Relaxed structures from a DFT study of an adlayer of CH3O on Mo(110)

They can include metastable forms and reference structures, such as a clean host or a free molecule. Learned potentials proposed many of the starting structures, and made any amorphous part.

A slab (C13H39Mo64O13), relaxed in rev-vdW-DF2 with the first 32 atoms held:
129
Lattice="10.9074 0 0 -3.6358 10.2836 0 0 0 25" pbc="T T F"
Mo 0 0 6
Mo 2.727 0 6
Mo 5.454 0 6
Mo 8.181 0 6
Mo -0.909 2.571 6
Mo 1.818 2.571 6
Mo 4.545 2.571 6
Mo 7.272 2.571 6
Mo -1.818 5.142 6
Mo 0.909 5.142 6
Mo 3.636 5.142 6
Mo 6.363 5.142 6
Mo -2.727 7.713 6
Mo 0 7.713 6
Mo 2.727 7.713 6
Mo 5.454 7.713 6
Mo 0.909 1.285 8.226
Mo 3.636 1.285 8.226
Mo 6.363 1.285 8.226
Mo 9.089 1.285 8.226
Mo 0 3.856 8.226
Mo 2.727 3.856 8.226
Mo 5.454 3.856 8.226
Mo 8.181 3.856 8.226
Mo -0.909 6.427 8.226
Mo 1.818 6.427 8.226
Mo 4.545 6.427 8.226
Mo 7.272 6.427 8.226
Mo -1.818 8.998 8.226
Mo 0.909 8.998 8.226
Mo 3.636 8.998 8.226
Mo 6.363 8.998 8.226
Mo 4.558 2.592 10.449
Mo 9.991 2.567 10.439
Mo -1.785 5.133 10.446
Mo 0.908 5.16 10.415
Mo -2.709 7.722 10.436
Mo 2.74 7.71 10.443
Mo 5.426 7.719 10.44
Mo 2.702 0.024 10.477
Mo 10.9 0.013 10.492
Mo 1.833 2.587 10.454
Mo 7.256 2.565 10.502
Mo 3.66 5.146 10.471
Mo 6.361 5.122 10.464
Mo -0.025 7.721 10.501
Mo 1.805 10.277 10.47
Mo 4.548 10.272 10.481
Mo 2.738 3.842 12.55
Mo 7.359 6.444 12.459
Mo 6.296 1.275 12.563
Mo 0.006 3.99 12.554
Mo 1.703 6.466 12.552
Mo 0.888 8.946 12.61
Mo 3.659 1.334 12.655
Mo 9.138 1.307 12.691
Mo 0.775 1.427 12.704
Mo 8.215 3.868 12.686
Mo 4.621 6.359 12.676
Mo 6.401 8.899 12.69
Mo -1.865 8.993 12.688
Mo 3.56 8.989 12.711
Mo 5.55 4.01 12.923
Mo -1.132 6.523 13.206
O 7.594 0.454 14.037
O 2.319 2.159 14.026
O 1.508 4.818 13.979
O -0.373 9.924 13.995
O 5.095 2.136 14.112
O 4.862 8.081 14.073
O -1.222 4.491 14.157
O 2.083 8.147 14.196
O 7.664 9.102 14.362
O -0.465 1.493 14.459
O 7.06 3.955 14.458
O 4.446 4.989 14.577
H 6.444 5.806 15.106
H 8.18 5.552 15.173
O -1.031 7.01 15.231
C 2.442 2.656 15.347
H 3.2 3.426 15.332
C 7.217 5.065 15.327
C 1.537 5.455 15.257
H 0.732 6.19 15.269
H 1.951 0.209 15.448
C 7.938 0.495 15.411
H 2.508 5.933 15.36
H 3.786 7.026 15.444
C 4.629 7.708 15.424
C -0.741 9.957 15.37
C 5.396 1.829 15.466
C -1.114 3.961 15.478
H 7.589 7.365 15.494
H 5.223 10.217 15.535
H 5.535 0.753 15.55
H 1.491 3.087 15.646
H 8.997 3.225 15.629
H -0.15 3.476 15.588
C 1.731 8.38 15.556
C 7.526 8.449 15.602
H 8.097 1.534 15.722
H 0.686 8.119 15.696
H -0.896 8.931 15.681
C -0.242 1.192 15.821
H 6.313 2.353 15.757
H 5.507 7.19 15.802
H 1.881 9.432 15.816
H 7.164 0.049 16.047
H 3.669 0.147 15.981
C 4.568 4.836 15.992
H 10.532 0.142 16.06
H 0.77 1.452 16.134
H 2.706 1.879 16.07
H 4.585 2.123 16.136
H 1.394 4.757 16.092
H 4.422 8.567 16.067
H 6.566 8.712 16.057
H -1.212 4.752 16.217
H 5.151 3.951 16.252
H 2.331 7.778 16.25
H -2.612 8.777 16.311
H 7.137 4.742 16.383
H 9.983 1.757 16.48
H 3.581 4.741 16.473
H 5.055 5.675 16.504
C -1.058 6.872 16.616
H -0.231 6.242 17.006
H -2.006 6.439 16.994
H -0.946 7.851 17.135

A slab (C14H42Mo64O14), relaxed in rev-vdW-DF2 with the first 32 atoms held:
134
Lattice="10.9074 0 0 -3.6358 10.2836 0 0 0 25" pbc="T T F"
Mo 0 0 6
Mo 2.727 0 6
Mo 5.454 0 6
Mo 8.181 0 6
Mo -0.909 2.571 6
Mo 1.818 2.571 6
Mo 4.545 2.571 6
Mo 7.272 2.571 6
Mo -1.818 5.142 6
Mo 0.909 5.142 6
Mo 3.636 5.142 6
Mo 6.363 5.142 6
Mo -2.727 7.713 6
Mo 0 7.713 6
Mo 2.727 7.713 6
Mo 5.454 7.713 6
Mo 0.909 1.285 8.226
Mo 3.636 1.285 8.226
Mo 6.363 1.285 8.226
Mo 9.089 1.285 8.226
Mo 0 3.856 8.226
Mo 2.727 3.856 8.226
Mo 5.454 3.856 8.226
Mo 8.181 3.856 8.226
Mo -0.909 6.427 8.226
Mo 1.818 6.427 8.226
Mo 4.545 6.427 8.226
Mo 7.272 6.427 8.226
Mo -1.818 8.998 8.226
Mo 0.909 8.998 8.226
Mo 3.636 8.998 8.226
Mo 6.363 8.998 8.226
Mo 5.453 0.004 10.399
Mo 0.898 5.147 10.448
Mo 9.09 5.123 10.446
Mo -0.013 7.715 10.439
Mo 5.45 7.701 10.445
Mo -3.625 10.268 10.426
Mo 8.172 0.022 10.526
Mo 1.851 2.572 10.476
Mo 4.552 2.568 10.461
Mo 7.275 2.575 10.493
Mo 9.952 2.586 10.456
Mo 3.656 5.125 10.461
Mo 6.364 5.147 10.473
Mo -2.712 7.689 10.46
Mo 2.737 7.7 10.469
Mo -0.878 10.245 10.491
Mo 0.826 1.238 12.473
Mo 6.472 8.898 12.53
Mo 6.398 1.286 12.612
Mo 2.66 3.838 12.615
Mo -1.019 6.444 12.559
Mo 1.873 6.427 12.562
Mo 0.964 9.04 12.63
Mo 3.658 9.13 12.615
Mo 3.776 1.177 12.708
Mo 0.059 3.781 12.702
Mo 8.228 3.884 12.725
Mo 5.469 3.966 12.729
Mo 7.294 6.35 12.674
Mo 4.52 6.396 12.761
Mo -2.078 8.975 13.093
Mo 9.415 1.34 13.171
O 0.528 7.325 13.873
O 4.965 8.175 13.946
O 2.125 0.605 13.975
O 3.974 2.932 14.019
O 6.726 2.872 14.017
O 7.297 0.216 14.197
O 9.579 3.241 14.227
O 5.735 5.528 14.305
O 8.544 5.654 14.274
O 3.083 6.216 14.297
O 1.413 4.102 14.391
O 0.941 10.186 14.4
H 6.118 9.485 15.043
H 1.385 2.147 15.058
H -0.043 5.869 15.132
H 6.552 7.752 15.142
H 2.342 7.95 15.083
C 5.731 8.461 15.118
O -2.324 8.667 15.116
C 1.549 1.079 15.193
C 0.051 6.952 15.162
H 0.595 0.582 15.305
O 9.622 0.956 15.318
H -0.913 7.44 15.271
H 4.845 1.786 15.438
C 4.149 2.619 15.397
C 7.136 2.807 15.38
C 2.924 7.08 15.397
H 7.941 2.076 15.452
C 6.995 0.002 15.574
C -0.966 3.503 15.585
H 7.505 3.784 15.642
C 8.275 5.924 15.642
H -0.517 9.368 15.619
C 1.759 4.281 15.745
H -0.717 4.552 15.685
C 5.398 5.481 15.696
H 7.591 6.755 15.745
H 3.081 9.255 15.749
C 0.476 9.802 15.68
H 3.213 2.317 15.848
H -0.111 2.889 15.833
H 2.799 4.595 15.818
H 4.331 5.302 15.813
H 3.878 7.408 15.793
H 6.172 0.629 15.911
H 4.538 3.464 15.957
H 0.708 7.251 15.977
H 5.129 8.405 16.038
H 2.193 0.876 16.053
H 6.328 2.544 16.059
H 1.162 9.075 16.136
H 7.874 0.224 16.169
H 5.95 4.684 16.198
H 1.142 5.041 16.242
H 7.842 5.075 16.169
H -1.725 6.165 16.202
H 5.646 6.417 16.205
H 2.41 6.567 16.222
H 9.148 3.267 16.293
H 4.091 0.374 16.375
H 1.647 3.365 16.353
C -2.427 8.72 16.503
C 9.802 0.887 16.688
H 7.507 8.332 16.871
H -2.328 9.735 16.921
H -0.123 1.281 17.04
H -1.645 8.105 17
H 6.105 10.13 17.078
H 9.037 1.47 17.254

A slab (C14H42Mo64O14), relaxed in rev-vdW-DF2 with the first 32 atoms held:
134
Lattice="10.9074 0 0 -3.6358 10.2836 0 0 0 25" pbc="T T F"
Mo 0 0 6
Mo 2.727 0 6
Mo 5.454 0 6
Mo 8.181 0 6
Mo -0.909 2.571 6
Mo 1.818 2.571 6
Mo 4.545 2.571 6
Mo 7.272 2.571 6
Mo -1.818 5.142 6
Mo 0.909 5.142 6
Mo 3.636 5.142 6
Mo 6.363 5.142 6
Mo -2.727 7.713 6
Mo 0 7.713 6
Mo 2.727 7.713 6
Mo 5.454 7.713 6
Mo 0.909 1.285 8.226
Mo 3.636 1.285 8.226
Mo 6.363 1.285 8.226
Mo 9.089 1.285 8.226
Mo 0 3.856 8.226
Mo 2.727 3.856 8.226
Mo 5.454 3.856 8.226
Mo 8.181 3.856 8.226
Mo -0.909 6.427 8.226
Mo 1.818 6.427 8.226
Mo 4.545 6.427 8.226
Mo 7.272 6.427 8.226
Mo -1.818 8.998 8.226
Mo 0.909 8.998 8.226
Mo 3.636 8.998 8.226
Mo 6.363 8.998 8.226
Mo 4.531 2.56 10.43
Mo 3.623 5.15 10.406
Mo 0.011 7.723 10.405
Mo 2.722 7.685 10.448
Mo 2.71 0.014 10.501
Mo 5.457 0.006 10.467
Mo 10.894 0.006 10.483
Mo 1.833 2.533 10.47
Mo 7.309 2.536 10.468
Mo -0.897 2.555 10.501
Mo 0.934 5.149 10.467
Mo 6.368 5.137 10.466
Mo 9.062 5.151 10.451
Mo 5.471 7.707 10.451
Mo 8.168 7.682 10.496
Mo 4.548 10.279 10.497
Mo 5.535 3.792 12.539
Mo 0.108 3.944 12.536
Mo -0.797 6.456 12.547
Mo 0.871 8.875 12.546
Mo 6.256 1.28 12.599
Mo 2.803 3.951 12.553
Mo 4.561 6.345 12.571
Mo 6.353 8.906 12.567
Mo 8.119 3.885 12.65
Mo 3.58 8.859 12.65
Mo -1.865 8.957 12.688
Mo 0.768 1.219 12.802
Mo 3.794 1.23 12.777
Mo 9.166 1.297 12.851
Mo 7.276 6.249 13.058
Mo 1.831 6.394 13.144
O 1.385 2.987 13.899
O 7.533 0.268 13.981
O 2.246 0.376 14.044
O 4.318 4.661 14.041
O -1.12 4.841 13.973
O 4.826 7.945 14.061
O -0.641 7.992 14.089
O 7.595 8.234 14.124
O 2.143 8.316 14.118
O 8.439 2.691 14.283
O 10.474 0.964 14.63
O 4.7 1.394 14.933
H 6.552 2.299 15.072
O 7.24 5.837 15.118
H 2.845 2.556 15.248
C 1.947 3.171 15.199
H 7.151 3.969 15.181
O 1.733 6.003 15.166
H 3.514 6.856 15.203
C 7.436 2.919 15.261
H 2.204 4.22 15.267
C -0.85 4.479 15.329
H -1.904 6.874 15.258
C 4.502 7.3 15.299
H 1.542 9.825 15.304
C 2.339 0.129 15.443
C 7.739 0.204 15.394
H -0.779 3.401 15.36
C 4.587 4.388 15.419
C -0.956 7.401 15.357
C 1.795 8.773 15.429
H 6.655 9.472 15.428
H 4.568 3.314 15.531
H 5.238 6.518 15.455
C 7.137 8.507 15.452
H 0.1 4.911 15.627
H -0.168 6.691 15.574
H 4.61 9.558 15.637
H -0.392 9.844 15.631
H 8.377 1.014 15.695
H 5.578 4.755 15.66
H 6.448 7.743 15.752
H 0.95 8.209 15.801
H -2.175 9.872 15.763
H 6.801 0.29 15.934
H 2.391 1.052 16.011
C 10.44 1.249 16.017
H 1.237 2.928 15.991
H -1.657 4.813 15.982
H 3.847 4.864 16.07
H 2.625 8.632 16.125
H 4.527 7.985 16.162
H -1.009 8.146 16.162
H -2.955 8.486 16.181
C 4.734 1.438 16.337
H 9.79 2.095 16.281
H 7.836 2.737 16.279
H 0.528 1.454 16.418
C 7.3 5.832 16.518
H 10.065 0.389 16.607
C 1.818 6.027 16.563
H 5.651 1.932 16.72
H 4.7 0.439 16.824
H 3.89 2.002 16.791
H 7.392 4.806 16.927
H 8.153 6.413 16.919
H 2.726 6.54 16.931
H 1.835 5.002 16.99
H 6.391 6.264 16.99
H 0.959 6.543 17.036

A slab (C14H42Mo64O14), relaxed in rev-vdW-DF2 with the first 32 atoms held:
134
Lattice="10.9074 0 0 -3.6358 10.2836 0 0 0 25" pbc="T T F"
Mo 0 0 6
Mo 2.727 0 6
Mo 5.454 0 6
Mo 8.181 0 6
Mo -0.909 2.571 6
Mo 1.818 2.571 6
Mo 4.545 2.571 6
Mo 7.272 2.571 6
Mo -1.818 5.142 6
Mo 0.909 5.142 6
Mo 3.636 5.142 6
Mo 6.363 5.142 6
Mo -2.727 7.713 6
Mo 0 7.713 6
Mo 2.727 7.713 6
Mo 5.454 7.713 6
Mo 0.909 1.285 8.226
Mo 3.636 1.285 8.226
Mo 6.363 1.285 8.226
Mo 9.089 1.285 8.226
Mo 0 3.856 8.226
Mo 2.727 3.856 8.226
Mo 5.454 3.856 8.226
Mo 8.181 3.856 8.226
Mo -0.909 6.427 8.226
Mo 1.818 6.427 8.226
Mo 4.545 6.427 8.226
Mo 7.272 6.427 8.226
Mo -1.818 8.998 8.226
Mo 0.909 8.998 8.226
Mo 3.636 8.998 8.226
Mo 6.363 8.998 8.226
Mo 2.703 0.006 10.433
Mo 5.469 0.001 10.442
Mo 0.922 5.118 10.448
Mo 6.357 5.134 10.44
Mo -0.044 7.731 10.432
Mo 2.747 7.726 10.421
Mo 5.457 7.721 10.436
Mo 1.78 2.586 10.465
Mo 4.534 2.582 10.453
Mo 7.278 2.571 10.491
Mo 9.996 2.567 10.511
Mo -1.796 5.131 10.486
Mo 3.651 5.131 10.454
Mo 8.173 7.719 10.502
Mo 4.509 10.267 10.488
Mo 7.269 10.28 10.493
Mo 1.814 6.583 12.505
Mo 0.934 8.978 12.493
Mo 3.592 1.398 12.557
Mo 8.106 3.811 12.619
Mo -0.861 6.313 12.648
Mo 4.524 6.576 12.561
Mo 6.213 8.974 12.61
Mo 8.961 1.09 12.722
Mo 0.882 1.153 12.655
Mo 6.253 1.27 12.67
Mo 2.835 3.872 12.688
Mo 5.464 3.961 12.7
Mo 7.25 6.311 12.668
Mo 0.128 4.018 12.808
Mo -1.785 9.146 12.803
Mo 3.416 9.012 13.315
O -0.51 2.255 13.895
O -2.21 7.35 13.914
O 6.018 7.317 14.012
O 7.751 2.117 14.068
O 6.998 4.722 14.204
O 3.033 6.854 14.183
O -0.196 9.181 14.216
O 4.748 1.387 14.335
O 1.603 3.866 14.346
O 5.298 9.927 14.305
O 4.227 4.312 14.386
O -0.78 5.109 14.525
O -2.65 10.175 14.553
H 0.131 7.223 14.787
H 1.439 1.879 14.855
H 3.038 2.54 14.984
C 1.989 2.767 15.145
C 0.35 8.245 15.117
H 1.429 8.391 15.115
C -0.695 2.419 15.305
H 2.289 5.353 15.343
H 5.207 5.981 15.27
C 5.491 7.021 15.298
C -2.42 7.454 15.315
H 7.015 0.717 15.371
C 7.226 1.788 15.354
H 6.305 2.345 15.444
H 4.609 7.639 15.439
O 3.072 9.152 15.388
H 9.228 2.837 15.468
C 2.679 6.357 15.479
H 7.587 8.039 15.467
C 4.557 0.885 15.645
C 7.347 4.62 15.591
H 0.014 3.122 15.704
H 8.422 4.48 15.663
C 5.629 9.882 15.697
H 1.095 10.106 15.7
H 10.335 1.472 15.814
C 4.386 4.018 15.767
H 8.415 6.47 15.753
H -1.604 7.974 15.791
H 6.703 9.846 15.784
H 4.768 3.015 15.944
C -0.344 5.249 15.873
H 1.917 6.984 15.936
C -2.16 10.23 15.891
H 3.552 1.124 15.994
H 0.675 4.879 16.026
H -1.11 9.96 15.955
H 6.834 3.8 16.075
H 7.054 5.518 16.133
H 6.203 7.211 16.111
H 8.87 0.462 16.23
H 7.896 2.067 16.178
H 1.823 2.991 16.219
H -0.37 6.286 16.221
H 3.525 6.339 16.17
H -0.009 8.41 16.157
H 5.197 9.017 16.174
H 1.348 0.937 16.349
H 3.442 4.117 16.31
H 5.072 4.719 16.254
H 5.244 1.339 16.378
H -1.002 4.686 16.562
H -2.714 9.542 16.553
C 2.968 9.133 16.77
H 1.942 8.889 17.122
H 3.635 8.377 17.24
H 3.23 10.111 17.233

A slab (C14H42Mo64O14), relaxed in rev-vdW-DF2 with the first 32 atoms held:
134
Lattice="10.9074 0 0 -3.6358 10.2836 0 0 0 25" pbc="T T F"
Mo 0 0 6
Mo 2.727 0 6
Mo 5.454 0 6
Mo 8.181 0 6
Mo -0.909 2.571 6
Mo 1.818 2.571 6
Mo 4.545 2.571 6
Mo 7.272 2.571 6
Mo -1.818 5.142 6
Mo 0.909 5.142 6
Mo 3.636 5.142 6
Mo 6.363 5.142 6
Mo -2.727 7.713 6
Mo 0 7.713 6
Mo 2.727 7.713 6
Mo 5.454 7.713 6
Mo 0.909 1.285 8.226
Mo 3.636 1.285 8.226
Mo 6.363 1.285 8.226
Mo 9.089 1.285 8.226
Mo 0 3.856 8.226
Mo 2.727 3.856 8.226
Mo 5.454 3.856 8.226
Mo 8.181 3.856 8.226
Mo -0.909 6.427 8.226
Mo 1.818 6.427 8.226
Mo 4.545 6.427 8.226
Mo 7.272 6.427 8.226
Mo -1.818 8.998 8.226
Mo 0.909 8.998 8.226
Mo 3.636 8.998 8.226
Mo 6.363 8.998 8.226
Mo 6.357 5.137 10.421
Mo 2.73 7.748 10.411
Mo 5.475 7.733 10.392
Mo -0.925 10.277 10.434
Mo 1.781 2.588 10.452
Mo 4.516 2.582 10.453
Mo 7.264 2.577 10.487
Mo 9.992 2.575 10.515
Mo -1.799 5.129 10.49
Mo 0.931 5.135 10.49
Mo 3.626 5.155 10.463
Mo -2.72 7.716 10.495
Mo -0.011 7.696 10.479
Mo -3.631 10.279 10.469
Mo 1.827 10.273 10.461
Mo 4.507 10.274 10.459
Mo 4.412 6.734 12.432
Mo 3.574 1.385 12.54
Mo 0.941 8.93 12.527
Mo 0.872 1.12 12.631
Mo 6.231 1.288 12.638
Mo 8.072 3.835 12.648
Mo -0.92 6.285 12.645
Mo 7.228 6.34 12.646
Mo 6.205 9.013 12.577
Mo 8.953 1.133 12.673
Mo 2.776 3.879 12.698
Mo 5.455 4.005 12.676
Mo 0.119 3.956 12.781
Mo 1.88 6.554 12.828
Mo -1.788 9.119 12.815
Mo 3.44 9.121 13.273
O -0.518 2.202 13.873
O -2.263 7.342 13.948
O 5.925 7.333 13.94
O 7.728 2.128 14.052
O 6.917 4.754 14.19
O -0.219 9.207 14.232
O 4.758 1.447 14.302
O 4.168 4.187 14.316
O 5.225 9.925 14.278
O 1.565 3.756 14.37
O -0.939 4.967 14.405
O -2.754 10.093 14.507
O 2.046 6.286 14.742
H 1.412 1.749 14.805
H 4.832 5.861 14.805
H 3.005 2.414 14.966
C 5.147 6.872 15.044
H -0.128 7.303 14.993
C 1.954 2.633 15.122
H 4.256 7.497 15.148
C 0.186 8.314 15.248
H 7.063 0.692 15.338
C 7.254 1.762 15.344
C -0.797 2.326 15.266
C -2.542 7.316 15.344
H 1.273 8.313 15.276
O 3.009 8.981 15.282
H 9.245 2.966 15.365
H 6.322 2.284 15.485
H 7.371 7.73 15.513
C 4.595 0.868 15.583
C 7.13 4.597 15.598
H 1.295 10.127 15.592
H 9.931 1.35 15.689
C 4.221 4.037 15.723
H 8.432 6.297 15.694
C 5.577 9.705 15.651
H 6.649 9.714 15.724
H 0.014 2.795 15.804
H 8.173 4.343 15.78
C -0.486 5.089 15.752
H 3.553 0.934 15.892
H 0.492 4.628 15.857
H -1.82 7.902 15.896
C -2.318 10.203 15.864
H -1.237 10.154 15.95
H 4.668 3.087 16.025
H 6.504 3.819 16.006
H 5.726 6.89 15.983
H 5.207 8.751 15.994
H 3.225 4.092 16.148
H 6.883 5.513 16.135
H -0.412 6.127 16.078
C 2.205 6.259 16.111
H 7.943 2.035 16.155
H 1.786 2.809 16.207
H 4.791 4.843 16.196
H -0.208 8.619 16.238
H 8.776 0.18 16.306
H 0.969 0.847 16.337
H 5.163 1.4 16.366
H 3.232 6.503 16.427
H -1.178 4.592 16.456
H 1.974 5.268 16.536
H -2.729 9.396 16.487
H 1.53 6.967 16.623
C 2.984 9.103 16.672
H 3.266 10.113 17.028
H 1.976 8.902 17.085
H 3.674 8.391 17.168

A slab (C15H45Mo64O15), relaxed in rev-vdW-DF2 with the first 32 atoms held:
139
Lattice="10.9074 0 0 -3.6358 10.2836 0 0 0 25" pbc="T T F"
Mo 0 0 6
Mo 2.727 0 6
Mo 5.454 0 6
Mo 8.181 0 6
Mo -0.909 2.571 6
Mo 1.818 2.571 6
Mo 4.545 2.571 6
Mo 7.272 2.571 6
Mo -1.818 5.142 6
Mo 0.909 5.142 6
Mo 3.636 5.142 6
Mo 6.363 5.142 6
Mo -2.727 7.713 6
Mo 0 7.713 6
Mo 2.727 7.713 6
Mo 5.454 7.713 6
Mo 0.909 1.285 8.226
Mo 3.636 1.285 8.226
Mo 6.363 1.285 8.226
Mo 9.089 1.285 8.226
Mo 0 3.856 8.226
Mo 2.727 3.856 8.226
Mo 5.454 3.856 8.226
Mo 8.181 3.856 8.226
Mo -0.909 6.427 8.226
Mo 1.818 6.427 8.226
Mo 4.545 6.427 8.226
Mo 7.272 6.427 8.226
Mo -1.818 8.998 8.226
Mo 0.909 8.998 8.226
Mo 3.636 8.998 8.226
Mo 6.363 8.998 8.226
Mo 5.446 0.017 10.426
Mo 8.177 0.001 10.437
Mo 1.825 2.554 10.447
Mo 7.282 2.552 10.448
Mo 9.973 2.562 10.422
Mo 0.878 5.179 10.444
Mo 5.479 7.692 10.446
Mo 2.744 0.013 10.463
Mo 4.551 2.559 10.488
Mo -1.818 5.147 10.509
Mo 6.365 5.114 10.474
Mo 3.629 5.154 10.482
Mo -2.714 7.685 10.492
Mo -0.012 7.73 10.469
Mo 2.708 7.746 10.453
Mo 7.273 10.269 10.482
Mo -0.072 3.768 12.53
Mo 2.68 3.868 12.532
Mo 6.28 1.349 12.629
Mo 4.589 6.447 12.594
Mo 1.726 6.571 12.626
Mo 3.668 8.908 12.579
Mo -1.722 9.029 12.589
Mo 6.355 9.093 12.647
Mo 0.868 9.232 12.632
Mo 9.176 1.234 12.681
Mo 1.03 1.324 12.666
Mo 5.368 3.709 12.712
Mo 8.082 3.728 12.72
Mo 7.201 6.34 12.672
Mo -0.745 6.565 12.921
Mo 3.446 1.541 13.805
O 1.353 4.736 13.89
O 7.65 8.099 13.94
O 8.562 5.431 13.956
O 2.502 9.93 13.966
O 9.462 2.892 14.062
O 3.203 7.263 14.052
O 6.679 2.987 14.202
O 3.883 3.551 14.22
O 5.775 5.809 14.243
O -0.38 9.786 14.219
O 5.991 10.251 14.375
O 1.436 1.405 14.757
O -0.274 6.623 15.025
H 7.374 0.792 15.12
C 0.894 4.31 15.178
H -0.17 4.491 15.202
C -2.767 8.401 15.247
C 6.463 0.218 15.257
H 1.108 3.248 15.251
H 3.243 5.15 15.279
H -1.786 7.943 15.319
H -2.7 9.484 15.32
C 9.452 2.487 15.44
C 8.427 5.321 15.372
C 2.743 7.423 15.396
H 5.671 7.541 15.36
H 1.939 8.152 15.387
H 0.21 8.273 15.363
H 5.645 0.87 15.534
H 10.198 1.719 15.53
C 3.609 4.154 15.495
C 5.63 6.463 15.505
H 4.746 9.056 15.508
C 0.012 9.317 15.527
C 6.341 3.085 15.603
H 7.62 4.646 15.595
H 8.485 2.081 15.721
H 5.39 2.579 15.711
C 5.519 9.815 15.651
O 3.904 1.562 15.794
H -1.58 4.918 15.802
H 8.251 6.29 15.822
H 2.336 6.484 15.78
H 6.196 4.129 15.877
H 0.876 9.851 15.891
H 2.879 3.552 16.023
H 1.356 4.874 15.99
H 4.679 6.206 15.966
H 7.488 8.011 16.036
H 2.979 9.754 16.035
C 1.221 1.195 16.146
H 9.686 3.295 16.135
H 4.5 4.208 16.11
H 3.54 7.769 16.063
H 6.412 6.156 16.208
H -0.797 9.445 16.249
H 6.335 9.368 16.226
H 8.721 0.324 16.287
H 7.055 2.593 16.284
H 0.295 0.646 16.353
C -0.243 6.631 16.431
H 2.044 0.639 16.588
H 1.154 2.151 16.701
H 0.678 7.095 16.834
H -0.295 5.625 16.884
H -1.084 7.197 16.879
C 4.037 1.568 17.19
H 5.101 1.693 17.485
O 7.582 1.24 17.596
H 3.702 0.617 17.654
H 3.449 2.38 17.665
H 9.514 1.385 18.392
H 8.558 2.895 18.433
C 8.46 1.772 18.502
H 8.184 1.569 19.564

A slab (C15H45Mo64O15), relaxed in rev-vdW-DF2 with the first 32 atoms held:
139
Lattice="10.9074 0 0 -3.6358 10.2836 0 0 0 25" pbc="T T F"
Mo 0 0 6
Mo 2.727 0 6
Mo 5.454 0 6
Mo 8.181 0 6
Mo -0.909 2.571 6
Mo 1.818 2.571 6
Mo 4.545 2.571 6
Mo 7.272 2.571 6
Mo -1.818 5.142 6
Mo 0.909 5.142 6
Mo 3.636 5.142 6
Mo 6.363 5.142 6
Mo -2.727 7.713 6
Mo 0 7.713 6
Mo 2.727 7.713 6
Mo 5.454 7.713 6
Mo 0.909 1.285 8.226
Mo 3.636 1.285 8.226
Mo 6.363 1.285 8.226
Mo 9.089 1.285 8.226
Mo 0 3.856 8.226
Mo 2.727 3.856 8.226
Mo 5.454 3.856 8.226
Mo 8.181 3.856 8.226
Mo -0.909 6.427 8.226
Mo 1.818 6.427 8.226
Mo 4.545 6.427 8.226
Mo 7.272 6.427 8.226
Mo -1.818 8.998 8.226
Mo 0.909 8.998 8.226
Mo 3.636 8.998 8.226
Mo 6.363 8.998 8.226
Mo 2.75 0.032 10.449
Mo 5.474 0.013 10.361
Mo 0.883 5.154 10.439
Mo 5.462 7.705 10.417
Mo -3.633 10.28 10.441
Mo 8.199 0.031 10.482
Mo 4.529 2.547 10.522
Mo 1.837 2.572 10.491
Mo 7.291 2.579 10.451
Mo 9.967 2.567 10.481
Mo 6.344 5.116 10.459
Mo 9.081 5.148 10.495
Mo 3.633 5.161 10.454
Mo -2.679 7.685 10.488
Mo -0.001 7.711 10.482
Mo 2.733 7.706 10.46
Mo 0.833 1.219 12.549
Mo 6.416 1.226 12.524
Mo 6.36 8.959 12.501
Mo 5.347 3.752 12.589
Mo 2.664 3.879 12.606
Mo 1.828 6.428 12.607
Mo 7.114 6.429 12.612
Mo 3.713 8.998 12.553
Mo 0.956 9.303 12.564
Mo 8.197 3.838 12.736
Mo -0.055 3.891 12.669
Mo -1.715 9.128 12.68
Mo -0.795 6.275 12.927
Mo 4.612 6.434 12.856
Mo 3.505 1.234 13.229
Mo 9.336 1.318 13.527
O -0.301 8.177 13.848
O 7.728 8.086 13.888
O 6.689 2.793 13.979
O 5.116 9.682 14.024
O 3.988 3.233 14.105
O 2.436 9.722 14.058
O 9.511 3.238 14.211
O 1.317 3.95 14.225
O 7.669 5.246 14.219
O 1.791 0.33 14.309
O 2.02 6.671 14.506
O 4.575 6.512 14.934
H 5.482 8.04 15.048
H 7.602 1.319 15.096
O -0.714 6.057 15.142
H 5.784 1.396 15.177
C 6.72 1.965 15.156
H 0.519 2.306 15.175
H 2.28 2.415 15.163
C -0.052 8.47 15.224
C 1.363 2.994 15.25
H -2.237 6.971 15.262
C 7.866 7.694 15.261
C 5.547 9.091 15.255
H 0.157 9.539 15.263
O 4.072 1.03 15.378
H 4.432 4.715 15.366
H 6.051 5.503 15.408
C 2.674 9.382 15.427
O 9.72 1.167 15.517
C 4.232 3.659 15.453
C 7.028 5.061 15.478
H 0.79 7.871 15.535
H 3.03 8.353 15.453
H 6.551 9.412 15.459
C 9.364 3.585 15.601
H 9.144 4.628 15.576
H 6.946 7.239 15.595
C 1.523 0.277 15.725
H 6.921 4.02 15.712
C 1.972 6 15.728
H 1.085 5.384 15.778
H 2.838 5.362 15.847
H -0.912 8.216 15.825
H 0.455 0.161 15.855
H 5.08 3.132 15.872
H -2.829 8.538 15.907
H 3.408 10.064 15.85
H 1.775 9.486 16.023
H 6.804 2.537 16.092
H 8.576 3.001 16.055
H -0.614 3.412 16.13
H 3.379 3.471 16.101
H 4.914 9.359 16.095
H 1.815 1.188 16.238
H 1.347 3.489 16.242
H -1.551 9.766 16.202
H 7.602 5.515 16.294
C 4.634 6.672 16.337
C -0.746 6.116 16.543
H 1.958 6.728 16.562
H 5.607 7.052 16.697
H 3.873 7.372 16.708
C 4.143 1.009 16.756
C 9.52 1.093 16.888
H 4.471 5.717 16.872
H -1.748 6.394 16.94
H -0.497 5.154 17.031
H -0.05 6.852 16.981
H 5.162 1.267 17.134
H 3.907 0.008 17.196
H 8.448 1.167 17.177
H 9.89 0.134 17.31
H 3.45 1.724 17.255
H 10.056 1.899 17.429
